Relaxed structures from a DFT study of N on C's site next to a vacancy of Si in SiC (P63mc)

They can include metastable forms and reference structures, such as a clean host or a free molecule. Learned potentials proposed many of the starting structures, and made any amorphous part.

A periodic cell (C199NSi199, charge -2, net moment 1 μB), relaxed in HSE06:
399
Lattice="15.3642 0 0 -7.6821 13.3058 0 0 0 20.1129" pbc="T T T"
Si 6.144 0 -0.002
Si 9.218 0.001 -0.001
Si 12.291 0.001 0
Si -1.537 2.662 0
Si 7.682 2.661 0
Si 10.754 2.661 -0.001
Si -3.073 5.322 -0.001
Si 0 5.322 -0.001
Si 6.146 5.321 -0.002
Si 9.218 5.322 -0.001
Si -4.609 7.983 0
Si -1.537 7.983 -0.001
Si 7.682 7.983 -0.001
Si -3.074 10.646 -0.002
Si 3.073 10.645 -0.002
Si 6.146 10.646 -0.002
C -0.001 0.001 1.885
C 3.071 0.001 1.883
C 6.144 0 1.885
C 9.219 0.001 1.884
C 12.29 0.001 1.886
C -1.538 2.662 1.886
C 1.535 2.661 1.885
C 4.608 2.661 1.884
C 7.681 2.662 1.885
C 10.754 2.662 1.886
C -3.074 5.323 1.886
C -0.001 5.323 1.885
C 3.072 5.323 1.883
C 6.146 5.323 1.884
C 9.218 5.323 1.886
C -4.61 7.984 1.886
C -1.537 7.984 1.885
C 1.536 7.984 1.884
C 4.609 7.984 1.884
C 7.681 7.983 1.885
C -6.146 10.646 1.884
C -3.074 10.647 1.885
C 0.001 10.644 1.882
C 3.073 10.645 1.884
C 6.145 10.646 1.884
Si -0.001 1.775 2.517
Si 3.071 1.773 2.519
Si 6.144 1.774 2.517
Si 9.216 1.774 2.517
Si 12.29 1.775 2.517
Si -1.537 4.436 2.517
Si 1.536 4.434 2.517
Si 4.609 4.435 2.514
Si 7.681 4.435 2.517
Si 10.754 4.436 2.517
Si -3.073 7.098 2.517
Si 0 7.097 2.516
Si 3.073 7.096 2.515
Si 6.145 7.096 2.516
Si 9.218 7.097 2.517
Si -4.61 9.759 2.516
Si -1.537 9.759 2.514
Si 1.536 9.758 2.515
Si 4.609 9.758 2.515
Si 7.682 9.758 2.514
Si -6.145 12.421 2.518
Si -3.078 12.422 2.521
Si -0.001 12.419 2.514
Si 3.072 12.419 2.516
Si 6.146 12.42 2.516
C -0.003 1.776 4.407
C 3.069 1.775 4.406
C 6.144 1.774 4.404
C 9.216 1.775 4.407
C 12.289 1.776 4.407
C -1.538 4.437 4.407
C 1.535 4.436 4.407
C 4.609 4.438 4.4
C 7.681 4.435 4.407
C 10.754 4.437 4.407
C -3.074 7.099 4.407
C 0 7.098 4.406
C 3.073 7.097 4.406
C 6.146 7.097 4.406
C 9.218 7.098 4.407
C -4.61 9.759 4.404
C -1.535 9.759 4.402
C 1.537 9.758 4.405
C 4.609 9.758 4.406
C 7.68 9.758 4.402
C -6.148 12.422 4.406
C -3.082 12.424 4.41
C 0 12.418 4.4
C 3.072 12.419 4.406
C 6.145 12.421 4.407
Si 0.001 0.002 5.035
Si 9.214 0 5.033
Si 12.29 0.001 5.031
Si -1.538 2.662 5.032
Si 1.536 2.66 5.036
Si 4.606 2.662 5.033
Si 7.676 2.659 5.037
Si 10.751 2.661 5.032
Si -3.074 5.325 5.031
Si 0 5.324 5.031
Si 3.074 5.321 5.031
Si 6.143 5.321 5.033
Si 9.216 5.323 5.032
Si -4.61 7.989 5.033
Si -1.537 7.988 5.031
Si 1.537 7.984 5.03
Si 4.61 7.984 5.03
Si 7.682 7.986 5.031
Si -6.148 10.648 5.028
Si -3.071 10.649 5.03
Si 0 10.647 5.031
Si 3.073 10.646 5.03
Si 6.147 10.646 5.03
Si -1.539 13.304 5.034
Si 3.064 0.007 5.056
C -0.003 0.004 6.917
C 3.054 0.017 6.947
C 9.216 0.001 6.914
C 12.288 0.002 6.913
C 1.532 2.663 6.917
C 4.602 2.666 6.897
C 7.676 2.659 6.918
C 10.751 2.663 6.915
C 13.824 2.664 6.915
C -3.075 5.326 6.915
C -0.002 5.326 6.913
C 3.072 5.323 6.914
C 6.145 5.322 6.914
C 9.217 5.324 6.916
C -4.609 7.989 6.917
C -1.537 7.987 6.913
C 1.538 7.983 6.914
C 4.611 7.984 6.914
C 7.683 7.986 6.914
C -6.149 10.649 6.901
C -3.068 10.649 6.901
C 0.003 10.643 6.913
C 3.075 10.645 6.914
C 6.147 10.647 6.914
C -1.536 13.296 6.897
Si 10.75 0.887 7.546
Si 3.077 3.538 7.541
Si 9.21 3.547 7.548
Si 12.287 3.551 7.546
Si -1.537 6.214 7.545
Si 1.538 6.208 7.545
Si 4.61 6.206 7.545
Si 7.678 6.211 7.546
Si 10.752 6.215 7.547
Si 0.001 8.873 7.545
Si 3.074 8.871 7.544
Si 6.148 8.873 7.544
Si 9.219 8.883 7.549
Si -4.605 11.543 7.546
Si -1.538 11.539 7.545
Si 1.536 11.534 7.545
Si 4.61 11.534 7.544
Si 7.69 11.538 7.54
Si 1.518 0.9 7.586
Si 4.621 0.892 7.597
Si 7.667 0.881 7.56
Si 13.824 0.889 7.551
Si 6.132 3.539 7.558
Si -0.002 3.551 7.55
Si -3.072 8.884 7.55
N 1.293 1.023 9.323
C 7.714 0.876 9.444
C 10.761 0.889 9.436
C 13.808 0.889 9.439
C 4.752 0.954 9.368
C 3.059 3.519 9.426
C -0.01 3.565 9.438
C 6.146 3.573 9.442
C 9.215 3.551 9.437
C 12.285 3.554 9.435
C -1.537 6.212 9.435
C 1.538 6.207 9.435
C 4.606 6.207 9.435
C 7.683 6.219 9.436
C 10.753 6.216 9.437
C -3.058 8.865 9.439
C 0.008 8.869 9.436
C 3.076 8.87 9.435
C 6.149 8.88 9.435
C 9.21 8.874 9.439
C -4.599 11.339 9.368
C -1.52 11.531 9.432
C 1.546 11.53 9.436
C 4.612 11.534 9.435
C 7.698 11.565 9.43
Si 0.019 0.043 10.032
Si 6.113 0.021 10.042
Si 1.52 2.623 10.026
Si 4.608 2.599 10.041
Si 9.226 0.002 10.058
Si 12.289 0.005 10.057
Si -1.541 2.666 10.054
Si 7.669 2.653 10.051
Si 10.75 2.663 10.055
Si -3.075 5.328 10.055
Si -0.002 5.325 10.056
Si 3.07 5.297 10.05
Si 6.148 5.323 10.057
Si 9.216 5.325 10.055
Si -4.607 7.997 10.056
Si -1.531 7.984 10.057
Si 1.54 7.98 10.055
Si 4.611 7.982 10.055
Si 7.684 7.988 10.058
Si 0.002 10.65 10.055
Si 3.077 10.645 10.055
Si -6.141 10.667 10.075
Si -3.055 10.663 10.069
Si 6.158 10.662 10.054
C 0.013 0.01 11.918
C 12.292 0 11.944
C 1.535 2.639 11.913
C -1.538 2.662 11.942
C 4.608 2.655 11.939
C 7.68 2.659 11.943
C 10.754 2.661 11.942
C -3.073 5.324 11.943
C 0.002 5.321 11.942
C 3.073 5.314 11.937
C 6.145 5.324 11.945
C 9.217 5.324 11.943
C -4.608 7.987 11.944
C -1.531 7.982 11.945
C 1.54 7.981 11.942
C 4.611 7.982 11.942
C 7.68 7.984 11.945
C -3.065 10.643 11.949
C 0.005 10.643 11.943
C 3.077 10.643 11.943
C 6.151 10.648 11.94
C -1.533 13.302 11.942
C 1.542 13.302 11.946
C 9.215 10.645 11.952
C -4.612 13.289 12.082
Si 3.077 1.713 12.538
Si -3.109 12.442 12.55
Si 0.008 1.769 12.562
Si 6.133 1.763 12.56
Si 9.213 1.772 12.566
Si 12.292 1.775 12.567
Si -1.535 4.434 12.567
Si 1.54 4.412 12.551
Si 4.609 4.414 12.56
Si 7.679 4.43 12.566
Si 10.754 4.436 12.567
Si -3.072 7.101 12.568
Si 0.003 7.093 12.569
Si 3.075 7.088 12.565
Si 6.147 7.093 12.57
Si 9.22 7.1 12.568
Si -4.605 9.771 12.567
Si -1.538 9.763 12.57
Si 1.537 9.757 12.568
Si 4.614 9.759 12.567
Si 7.691 9.763 12.571
Si -6.102 12.442 12.555
Si -0.01 12.424 12.564
Si 3.075 12.419 12.571
Si 6.162 12.428 12.555
C 0.002 1.772 14.461
C 3.072 1.796 14.467
C 6.145 1.771 14.464
C 9.219 1.773 14.463
C 12.291 1.775 14.462
C -1.537 4.435 14.462
C 1.535 4.431 14.452
C 4.612 4.436 14.46
C 7.683 4.434 14.462
C 10.755 4.435 14.462
C -3.072 7.097 14.463
C 0.002 7.094 14.464
C 3.074 7.093 14.46
C 6.146 7.095 14.464
C 9.219 7.096 14.463
C -4.608 9.76 14.466
C -1.531 9.753 14.466
C 1.54 9.755 14.463
C 4.611 9.757 14.462
C 7.679 9.752 14.465
C -6.173 12.404 14.478
C -3.049 12.404 14.476
C 0.006 12.417 14.463
C 3.075 12.417 14.465
C 6.146 12.421 14.455
Si -4.609 13.303 15.031
Si 12.295 -0.001 15.077
Si -1.532 2.658 15.078
Si 1.545 2.657 15.078
Si 4.602 2.658 15.077
Si 7.676 2.657 15.078
Si 10.754 2.66 15.08
Si -3.072 5.323 15.08
Si 0.004 5.318 15.076
Si 3.074 5.315 15.073
Si 6.144 5.319 15.078
Si 9.217 5.322 15.08
Si -4.609 7.99 15.08
Si -1.534 7.984 15.081
Si 1.539 7.981 15.079
Si 4.61 7.982 15.079
Si 7.682 7.983 15.081
Si -6.15 10.65 15.084
Si 0.001 10.645 15.08
Si 3.075 10.644 15.08
Si 6.149 10.647 15.077
Si -3.067 10.651 15.083
Si -7.679 13.299 15.083
Si -1.538 13.299 15.081
Si 1.536 13.304 15.08
C 3.073 -0.001 16.954
C 6.15 0.001 16.975
C 9.22 0 16.971
C 12.292 0 16.969
C 15.36 0.003 16.975
C -1.537 2.661 16.969
C 1.533 2.662 16.972
C 4.612 2.662 16.972
C 7.683 2.661 16.97
C 10.755 2.661 16.97
C -3.073 5.322 16.97
C 0.001 5.32 16.967
C 3.072 5.32 16.966
C 6.146 5.321 16.969
C 9.219 5.322 16.97
C -4.609 7.982 16.971
C -1.536 7.982 16.971
C 1.537 7.982 16.969
C 4.609 7.983 16.969
C 7.683 7.982 16.971
C -3.072 10.64 16.976
C 0.001 10.644 16.971
C 3.074 10.644 16.97
C 6.146 10.646 16.968
C 9.219 10.64 16.976
Si 1.541 0.884 17.59
Si 4.605 0.883 17.589
Si 7.681 0.887 17.598
Si 10.755 0.886 17.596
Si 13.829 0.888 17.599
Si 0.001 3.546 17.597
Si 3.073 3.544 17.594
Si 6.145 3.545 17.597
Si 9.218 3.547 17.596
Si 12.292 3.548 17.596
Si -1.535 6.208 17.596
Si 1.537 6.207 17.594
Si 4.609 6.207 17.594
Si 7.681 6.208 17.596
Si 10.755 6.209 17.597
Si -3.073 8.871 17.599
Si 0 8.87 17.596
Si 3.073 8.87 17.596
Si 6.147 8.871 17.595
Si 9.22 8.871 17.599
Si -4.609 11.536 17.59
Si -1.538 11.533 17.596
Si 1.536 11.532 17.596
Si 4.61 11.532 17.596
Si 7.685 11.533 17.596
C 1.536 0.887 19.488
C 4.608 0.886 19.488
C 7.683 0.888 19.493
C 10.755 0.888 19.49
C 13.826 0.888 19.493
C -0.002 3.548 19.492
C 3.072 3.548 19.49
C 6.146 3.548 19.491
C 9.218 3.548 19.491
C 12.291 3.548 19.491
C -1.536 6.209 19.49
C 1.536 6.209 19.489
C 4.609 6.209 19.489
C 7.682 6.209 19.49
C 10.755 6.209 19.491
C -3.073 8.869 19.493
C 0 8.87 19.49
C 3.073 8.87 19.49
C 6.146 8.871 19.49
C 9.219 8.869 19.493
C -4.609 11.532 19.489
C -1.536 11.531 19.491
C 1.537 11.532 19.49
C 4.609 11.532 19.49
C 7.681 11.532 19.491
Si 0.001 0.001 20.11
Si 3.073 0 20.11
Si 1.536 2.66 20.11
Si 4.608 2.659 20.11
Si 3.072 5.321 20.11
Si 1.536 7.983 20.111
Si 4.609 7.983 20.111
Si -6.145 10.646 20.111
Si 0 10.645 20.11

A periodic cell (C199NSi199, net moment 1 μB), relaxed in DD-r2SCAN (15.1% exact exchange):
399
Lattice="15.3472 0 0 -7.6736 13.2911 0 0 0 20.0951" pbc="T T T"
Si 6.139 0 -0.001
Si 9.208 0 -0.001
Si 7.673 2.659 -0.001
Si 6.139 5.317 -0.001
Si 9.208 5.317 -0.001
Si -4.605 7.975 -0.001
Si 4.604 7.975 -0.001
Si 7.673 7.975 0
Si -6.139 10.633 -0.001
Si -3.07 10.633 -0.001
Si 0 10.633 -0.001
Si 3.069 10.633 -0.001
Si 6.139 10.633 -0.001
C 0 -0.001 1.881
C 6.139 0 1.884
C 9.208 0 1.884
C 1.536 2.658 1.877
C 4.606 2.659 1.879
C 7.673 2.659 1.883
C 10.74 2.659 1.879
C 13.811 2.658 1.877
C -3.072 5.318 1.88
C 0 5.318 1.877
C 3.071 5.318 1.88
C 6.139 5.317 1.884
C 9.208 5.317 1.884
C -4.605 7.975 1.884
C -1.537 7.976 1.88
C 1.536 7.976 1.88
C 4.604 7.975 1.884
C 7.673 7.975 1.884
C -6.139 10.633 1.884
C -3.07 10.633 1.884
C 0 10.633 1.884
C 3.069 10.633 1.884
C 6.139 10.633 1.884
C -4.604 13.289 1.88
C 4.603 13.289 1.88
Si 0 1.772 2.504
Si 3.073 1.771 2.503
Si 6.139 1.772 2.512
Si 9.208 1.772 2.512
Si 12.274 1.771 2.503
Si -1.537 4.431 2.501
Si 1.536 4.431 2.501
Si 4.604 4.43 2.511
Si 7.673 4.431 2.512
Si 10.742 4.43 2.511
Si -3.07 7.089 2.511
Si 0 7.092 2.502
Si 3.069 7.089 2.511
Si 6.139 7.089 2.512
Si 9.208 7.089 2.512
Si -4.605 9.747 2.512
Si -1.535 9.747 2.512
Si 1.535 9.747 2.512
Si 4.604 9.747 2.512
Si 7.673 9.747 2.512
Si -6.139 12.406 2.511
Si -3.07 12.405 2.512
Si 0 12.405 2.513
Si 3.069 12.405 2.512
Si 6.138 12.406 2.511
C 0 1.773 4.392
C 3.077 1.769 4.387
C 6.139 1.773 4.403
C 9.208 1.773 4.403
C 12.27 1.769 4.387
C -1.538 4.432 4.388
C 1.537 4.432 4.388
C 4.604 4.431 4.402
C 7.673 4.431 4.403
C 10.743 4.431 4.402
C -3.07 7.088 4.402
C 0 7.095 4.388
C 3.07 7.088 4.402
C 6.139 7.089 4.403
C 9.208 7.089 4.403
C -4.605 9.747 4.403
C -1.536 9.746 4.403
C 1.535 9.746 4.403
C 4.604 9.747 4.403
C 7.673 9.748 4.403
C -6.14 12.407 4.402
C -3.07 12.405 4.403
C 0 12.404 4.404
C 3.07 12.405 4.403
C 6.139 12.407 4.402
Si 0 0.004 5.022
Si 3.068 0.002 5.023
Si 6.138 0 5.024
Si 9.208 0 5.024
Si 12.278 0.002 5.023
Si -1.532 2.663 4.997
Si 1.531 2.663 4.997
Si 4.604 2.659 5.024
Si 7.673 2.659 5.024
Si 10.743 2.659 5.024
Si -3.069 5.316 5.021
Si 0 5.308 4.994
Si 3.069 5.316 5.021
Si 6.139 5.317 5.024
Si 9.208 5.317 5.024
Si -4.605 7.975 5.023
Si -1.535 7.972 5.023
Si 1.534 7.972 5.023
Si 4.604 7.975 5.023
Si 7.673 7.976 5.024
Si -6.139 10.634 5.024
Si -3.07 10.633 5.024
Si 0 10.631 5.024
Si 3.069 10.633 5.024
Si 6.139 10.634 5.024
C 1.704 2.57 6.829
C 13.643 2.57 6.829
C 0 5.489 6.828
C 6.138 0 6.909
C 9.208 0 6.909
C 4.616 2.661 6.91
C 7.673 2.659 6.909
C 10.731 2.661 6.91
C 3.077 5.319 6.907
C 6.141 5.318 6.908
C 9.206 5.318 6.908
C 12.27 5.319 6.907
C -1.539 7.976 6.91
C 1.539 7.976 6.91
C 4.606 7.976 6.908
C 7.673 7.976 6.908
C 10.74 7.976 6.908
C -6.14 10.633 6.908
C -3.07 10.632 6.909
C 0 10.63 6.909
C 3.069 10.632 6.909
C 6.139 10.633 6.908
C -7.674 13.29 6.908
C -4.602 13.286 6.91
C 4.602 13.285 6.91
Si 1.523 0.883 7.545
Si 4.603 0.888 7.536
Si 7.673 0.886 7.536
Si 10.744 0.888 7.536
Si 13.824 0.883 7.545
Si 6.143 3.547 7.538
Si 9.203 3.547 7.538
Si 3.077 3.559 7.543
Si 12.27 3.559 7.543
Si -1.549 6.19 7.544
Si 1.549 6.19 7.544
Si 4.608 6.205 7.537
Si 7.673 6.204 7.537
Si 10.739 6.205 7.537
Si -3.073 8.861 7.538
Si 0 8.856 7.536
Si 3.072 8.861 7.538
Si 6.14 8.862 7.537
Si 9.207 8.862 7.537
Si -4.605 11.517 7.538
Si -1.535 11.518 7.536
Si 1.534 11.518 7.536
Si 4.604 11.517 7.538
Si 7.673 11.519 7.537
C 1.516 0.911 9.431
C 4.6 0.889 9.427
C 7.673 0.887 9.427
C 10.747 0.889 9.427
C 13.831 0.911 9.431
C 3.04 3.549 9.43
C 6.132 3.545 9.428
C 9.214 3.545 9.428
C 12.307 3.549 9.43
C -1.523 6.172 9.43
C 1.523 6.172 9.43
C 4.602 6.202 9.428
C 7.673 6.203 9.427
C 10.744 6.202 9.428
C -3.066 8.854 9.428
C 0 8.855 9.427
C 3.066 8.854 9.428
C 6.138 8.862 9.427
C 9.209 8.862 9.427
C -4.608 11.525 9.428
C -1.535 11.518 9.426
C 1.535 11.518 9.426
C 4.608 11.525 9.428
C 7.673 11.522 9.428
N 0 3.543 9.643
Si 3.062 0.012 10.049
Si 6.137 0.001 10.047
Si 9.21 0.001 10.047
Si 12.285 0.012 10.049
Si 4.591 2.659 10.049
Si 7.673 2.659 10.048
Si 10.756 2.659 10.049
Si 6.138 5.317 10.049
Si 9.209 5.317 10.049
Si -4.604 7.974 10.049
Si -1.529 7.961 10.048
Si 1.528 7.961 10.048
Si 4.604 7.974 10.049
Si 7.673 7.975 10.048
Si -6.14 10.634 10.049
Si -3.07 10.633 10.048
Si 0 10.63 10.047
Si 3.069 10.633 10.048
Si 6.139 10.634 10.049
Si 0 0.002 10.054
Si -1.494 2.683 10.055
Si 1.494 2.683 10.055
Si -3.069 5.315 10.054
Si 0 5.267 10.056
Si 3.069 5.315 10.054
C 0 0 11.936
C 3.068 0.002 11.932
C 6.138 0 11.931
C 9.209 0 11.931
C 12.279 0.002 11.932
C 1.538 2.657 11.94
C 4.602 2.659 11.932
C 7.673 2.659 11.932
C 10.745 2.659 11.932
C 13.809 2.657 11.94
C -3.07 5.316 11.936
C 0 5.32 11.94
C 3.069 5.316 11.936
C 6.139 5.317 11.933
C 9.208 5.317 11.933
C -4.605 7.975 11.933
C -1.535 7.972 11.932
C 1.534 7.972 11.932
C 4.604 7.975 11.933
C 7.673 7.975 11.932
C -6.139 10.633 11.933
C -3.07 10.633 11.931
C 0 10.632 11.93
C 3.07 10.633 11.931
C 6.139 10.633 11.933
Si 0 1.774 12.567
Si 3.069 1.773 12.564
Si 6.138 1.773 12.559
Si 9.209 1.773 12.559
Si 12.278 1.773 12.564
Si -1.534 4.43 12.567
Si 1.534 4.43 12.567
Si 4.604 4.431 12.562
Si 7.673 4.431 12.561
Si 10.743 4.431 12.562
Si -3.07 7.088 12.562
Si 0 7.087 12.564
Si 3.069 7.088 12.562
Si 6.139 7.089 12.561
Si 9.208 7.089 12.561
Si -4.605 9.747 12.56
Si -1.535 9.746 12.558
Si 1.535 9.746 12.558
Si 4.604 9.747 12.56
Si 7.673 9.747 12.561
Si -6.139 12.405 12.562
Si -3.071 12.405 12.559
Si 0 12.405 12.559
Si 3.07 12.405 12.559
Si 6.139 12.405 12.562
C 6.139 1.772 14.449
C 9.208 1.772 14.449
C -1.535 9.747 14.449
C 1.535 9.747 14.449
C -3.07 12.405 14.449
C 0 12.405 14.449
C 3.069 12.405 14.449
C 0 1.772 14.455
C 3.07 1.772 14.453
C 12.276 1.772 14.453
C -1.535 4.431 14.455
C 1.535 4.431 14.455
C 4.604 4.43 14.452
C 7.673 4.431 14.45
C 10.742 4.43 14.452
C -3.07 7.089 14.451
C 0 7.09 14.453
C 3.069 7.089 14.451
C 6.139 7.089 14.451
C 9.208 7.089 14.451
C -4.605 9.747 14.45
C 4.604 9.747 14.45
C 7.673 9.747 14.451
C -6.139 12.405 14.452
C 6.138 12.405 14.452
Si 0 0 15.073
Si 3.07 0 15.072
Si 6.139 0 15.07
Si 9.208 0 15.07
Si 12.277 0 15.072
Si -1.536 2.658 15.073
Si 1.535 2.658 15.073
Si 4.605 2.658 15.072
Si 7.673 2.658 15.07
Si 10.742 2.658 15.072
Si -3.07 5.317 15.073
Si 0 5.317 15.073
Si 3.07 5.317 15.073
Si 6.139 5.317 15.071
Si 9.208 5.317 15.071
Si -4.605 7.975 15.071
Si -1.535 7.975 15.072
Si 1.534 7.975 15.072
Si 4.604 7.975 15.071
Si 7.673 7.975 15.072
Si -6.139 10.633 15.072
Si -3.07 10.633 15.07
Si 0 10.633 15.07
Si 3.069 10.633 15.07
Si 6.139 10.633 15.071
C 0 -0.001 16.956
C 3.07 0 16.955
C 6.139 0 16.954
C 9.208 0 16.954
C 12.277 0 16.955
C -1.535 2.658 16.956
C 1.535 2.658 16.956
C 4.605 2.658 16.955
C 7.673 2.658 16.954
C 10.742 2.658 16.955
C -3.071 5.317 16.956
C 0 5.317 16.956
C 3.07 5.317 16.956
C 6.139 5.317 16.955
C 9.208 5.317 16.955
C -4.605 7.975 16.955
C -1.535 7.975 16.955
C 1.535 7.975 16.955
C 4.604 7.975 16.955
C 7.673 7.975 16.956
C -6.139 10.633 16.955
C -3.07 10.633 16.954
C 0 10.633 16.954
C 3.069 10.633 16.954
C 6.139 10.633 16.955
Si 1.535 0.886 17.583
Si 4.604 0.886 17.583
Si 7.673 0.886 17.583
Si 10.742 0.886 17.583
Si 13.812 0.886 17.583
Si 0 3.544 17.583
Si 3.07 3.545 17.583
Si 6.139 3.545 17.583
Si 9.207 3.545 17.583
Si 12.277 3.545 17.583
Si -1.536 6.203 17.583
Si 1.535 6.203 17.583
Si 4.605 6.203 17.583
Si 7.673 6.203 17.584
Si 10.742 6.203 17.583
Si -3.07 8.861 17.583
Si 0 8.861 17.583
Si 3.07 8.861 17.583
Si 6.139 8.861 17.584
Si 9.208 8.861 17.584
Si -4.604 11.518 17.583
Si -1.535 11.519 17.583
Si 1.534 11.519 17.583
Si 4.604 11.518 17.583
Si 7.673 11.519 17.584
C 1.535 0.885 19.472
C 4.604 0.886 19.473
C 7.673 0.886 19.473
C 10.742 0.886 19.473
C 13.812 0.885 19.472
C 0 3.544 19.471
C 3.07 3.545 19.472
C 6.14 3.545 19.472
C 9.207 3.545 19.472
C 12.277 3.545 19.472
C -1.536 6.203 19.472
C 1.535 6.203 19.472
C 4.605 6.203 19.473
C 7.673 6.203 19.474
C 10.742 6.203 19.473
C -3.071 8.861 19.473
C 0 8.861 19.473
C 3.07 8.861 19.473
C 6.139 8.861 19.474
C 9.208 8.861 19.474
C -4.604 11.518 19.473
C -1.535 11.519 19.473
C 1.534 11.519 19.473
C 4.604 11.518 19.473
C 7.673 11.518 19.473
Si 0 -0.001 20.093
Si 3.069 -0.001 20.092
Si 12.277 -0.001 20.092
Si -1.536 2.658 20.09
Si 1.535 2.658 20.09
Si 4.605 2.659 20.092
Si 10.741 2.659 20.092
Si -3.071 5.317 20.092
Si 0 5.317 20.09
Si 3.07 5.317 20.092
Si -1.536 7.976 20.092
Si 1.535 7.976 20.092
